Relaxed structures from a DFT study of Ir (Fm-3m); under a constant hydrostatic pressure of 4 GPa, in shear on (111) along [11-2]

They can include metastable forms, forms that only their symmetry keeps from distorting, and reference structures, such as a clean host or a free molecule. Many lattices were held, and may come from another functional.

The crystal (Ir), relaxed in r2SCAN with the lattice free, under a hydrostatic pressure of 4 GPa:
{"group": "Fm-3m", "cell": {"a": 3.83}, "sites": [["Ir", "4a", 0, 0, 0]]}

The crystal (Ir), relaxed in r2SCAN with its shear strain held at 1.4% and its other strains free, under a hydrostatic pressure of 4 GPa:
{"group": "C2/m", "cell": {"a": 4.671, "b": 2.712, "c": 2.726, "beta": 125.51}, "sites": [["Ir", "2a", 0, 0, 0]]}

The crystal (Ir), relaxed in r2SCAN with its shear strain held at 3.5% and its other strains free, under a hydrostatic pressure of 4 GPa:
{"group": "C2/m", "cell": {"a": 4.645, "b": 2.715, "c": 2.753, "beta": 125.93}, "sites": [["Ir", "2a", 0, 0, 0]]}

The crystal (Ir), relaxed in r2SCAN with its shear strain held at 7% and its other strains free, under a hydrostatic pressure of 4 GPa:
{"group": "C2/m", "cell": {"a": 4.612, "b": 2.72, "c": 2.802, "beta": 126.72}, "sites": [["Ir", "2a", 0, 0, 0]]}

The crystal (Ir), relaxed in r2SCAN with its shear strain held at 10.5% and its other strains free, under a hydrostatic pressure of 4 GPa:
{"group": "C2/m", "cell": {"a": 4.591, "b": 2.722, "c": 2.856, "beta": 127.65}, "sites": [["Ir", "2a", 0, 0, 0]]}

The crystal (Ir), relaxed in r2SCAN with its shear strain held at 14% and its other strains free, under a hydrostatic pressure of 4 GPa:
{"group": "C2/m", "cell": {"a": 4.587, "b": 2.716, "c": 2.916, "beta": 128.67}, "sites": [["Ir", "2a", 0, 0, 0]]}

The crystal (Ir), relaxed in r2SCAN with its shear strain held at 17.5% and its other strains free, under a hydrostatic pressure of 4 GPa:
{"group": "C2/m", "cell": {"a": 4.599, "b": 2.705, "c": 2.982, "beta": 129.76}, "sites": [["Ir", "2a", 0, 0, 0]]}

The crystal (Ir), relaxed in r2SCAN with its shear strain held at 12.25% and its other strains free, under a hydrostatic pressure of 4 GPa:
{"group": "C2/m", "cell": {"a": 4.588, "b": 2.72, "c": 2.885, "beta": 128.15}, "sites": [["Ir", "2a", 0, 0, 0]]}

The crystal (Ir), relaxed in r2SCAN with its shear strain held at 15.14% and its other strains free, under a hydrostatic pressure of 4 GPa:
{"group": "C2/m", "cell": {"a": 4.59, "b": 2.713, "c": 2.937, "beta": 129.02}, "sites": [["Ir", "2a", 0, 0, 0]]}

The crystal (Ir), relaxed in PBEsol with the lattice free, under a hydrostatic pressure of 4 GPa:
{"group": "Fm-3m", "cell": {"a": 3.817}, "sites": [["Ir", "4a", 0, 0, 0]]}

The crystal (Ir), relaxed in PBEsol with its shear strain held at 1.4% and its other strains free, under a hydrostatic pressure of 4 GPa:
{"group": "C2/m", "cell": {"a": 4.655, "b": 2.702, "c": 2.716, "beta": 125.51}, "sites": [["Ir", "2a", 0, 0, 0]]}

The crystal (Ir), relaxed in PBEsol with its shear strain held at 3.5% and its other strains free, under a hydrostatic pressure of 4 GPa:
{"group": "C2/m", "cell": {"a": 4.629, "b": 2.706, "c": 2.743, "beta": 125.93}, "sites": [["Ir", "2a", 0, 0, 0]]}

The crystal (Ir), relaxed in PBEsol with its shear strain held at 7% and its other strains free, under a hydrostatic pressure of 4 GPa:
{"group": "C2/m", "cell": {"a": 4.595, "b": 2.711, "c": 2.792, "beta": 126.73}, "sites": [["Ir", "2a", 0, 0, 0]]}

The crystal (Ir), relaxed in PBEsol with its shear strain held at 10.5% and its other strains free, under a hydrostatic pressure of 4 GPa:
{"group": "C2/m", "cell": {"a": 4.575, "b": 2.713, "c": 2.846, "beta": 127.66}, "sites": [["Ir", "2a", 0, 0, 0]]}

The crystal (Ir), relaxed in PBEsol with its shear strain held at 14% and its other strains free, under a hydrostatic pressure of 4 GPa:
{"group": "C2/m", "cell": {"a": 4.569, "b": 2.709, "c": 2.904, "beta": 128.66}, "sites": [["Ir", "2a", 0, 0, 0]]}

The crystal (Ir), relaxed in PBEsol with its shear strain held at 17.5% and its other strains free, under a hydrostatic pressure of 4 GPa:
{"group": "C2/m", "cell": {"a": 4.578, "b": 2.698, "c": 2.969, "beta": 129.75}, "sites": [["Ir", "2a", 0, 0, 0]]}

The crystal (Ir), relaxed in PBEsol with its shear strain held at 21% and its other strains free, under a hydrostatic pressure of 4 GPa:
{"group": "C2/m", "cell": {"a": 4.603, "b": 2.679, "c": 3.039, "beta": 130.86}, "sites": [["Ir", "2a", 0, 0, 0]]}

The crystal (Ir), relaxed in PBEsol with its shear strain held at 12.25% and its other strains free, under a hydrostatic pressure of 4 GPa:
{"group": "C2/m", "cell": {"a": 4.57, "b": 2.712, "c": 2.874, "beta": 128.15}, "sites": [["Ir", "2a", 0, 0, 0]]}

The crystal (Ir), relaxed in PBEsol with its shear strain held at 15.4% and its other strains free, under a hydrostatic pressure of 4 GPa:
{"group": "C2/m", "cell": {"a": 4.571, "b": 2.705, "c": 2.93, "beta": 129.09}, "sites": [["Ir", "2a", 0, 0, 0]]}

The crystal (Ir), relaxed in RPBE with the lattice free, under a hydrostatic pressure of 4 GPa:
{"group": "Fm-3m", "cell": {"a": 3.87}, "sites": [["Ir", "4a", 0, 0, 0]]}

The crystal (Ir), relaxed in RPBE with its shear strain held at 1.4% and its other strains free, under a hydrostatic pressure of 4 GPa:
{"group": "C2/m", "cell": {"a": 4.72, "b": 2.74, "c": 2.754, "beta": 125.51}, "sites": [["Ir", "2a", 0, 0, 0]]}

The crystal (Ir), relaxed in RPBE with its shear strain held at 3.5% and its other strains free, under a hydrostatic pressure of 4 GPa:
{"group": "C2/m", "cell": {"a": 4.693, "b": 2.744, "c": 2.782, "beta": 125.92}, "sites": [["Ir", "2a", 0, 0, 0]]}

The crystal (Ir), relaxed in RPBE with its shear strain held at 7% and its other strains free, under a hydrostatic pressure of 4 GPa:
{"group": "C2/m", "cell": {"a": 4.66, "b": 2.748, "c": 2.832, "beta": 126.73}, "sites": [["Ir", "2a", 0, 0, 0]]}

The crystal (Ir), relaxed in RPBE with its shear strain held at 10.5% and its other strains free, under a hydrostatic pressure of 4 GPa:
{"group": "C2/m", "cell": {"a": 4.64, "b": 2.75, "c": 2.886, "beta": 127.65}, "sites": [["Ir", "2a", 0, 0, 0]]}

The crystal (Ir), relaxed in RPBE with its shear strain held at 14% and its other strains free, under a hydrostatic pressure of 4 GPa:
{"group": "C2/m", "cell": {"a": 4.636, "b": 2.745, "c": 2.947, "beta": 128.66}, "sites": [["Ir", "2a", 0, 0, 0]]}

The crystal (Ir), relaxed in RPBE with its shear strain held at 17.5% and its other strains free, under a hydrostatic pressure of 4 GPa:
{"group": "C2/m", "cell": {"a": 4.648, "b": 2.734, "c": 3.013, "beta": 129.75}, "sites": [["Ir", "2a", 0, 0, 0]]}

The crystal (Ir), relaxed in RPBE with its shear strain held at 12.25% and its other strains free, under a hydrostatic pressure of 4 GPa:
{"group": "C2/m", "cell": {"a": 4.636, "b": 2.748, "c": 2.916, "beta": 128.14}, "sites": [["Ir", "2a", 0, 0, 0]]}

The crystal (Ir), relaxed in RPBE with its shear strain held at 15.14% and its other strains free, under a hydrostatic pressure of 4 GPa:
{"group": "C2/m", "cell": {"a": 4.638, "b": 2.742, "c": 2.968, "beta": 129.01}, "sites": [["Ir", "2a", 0, 0, 0]]}
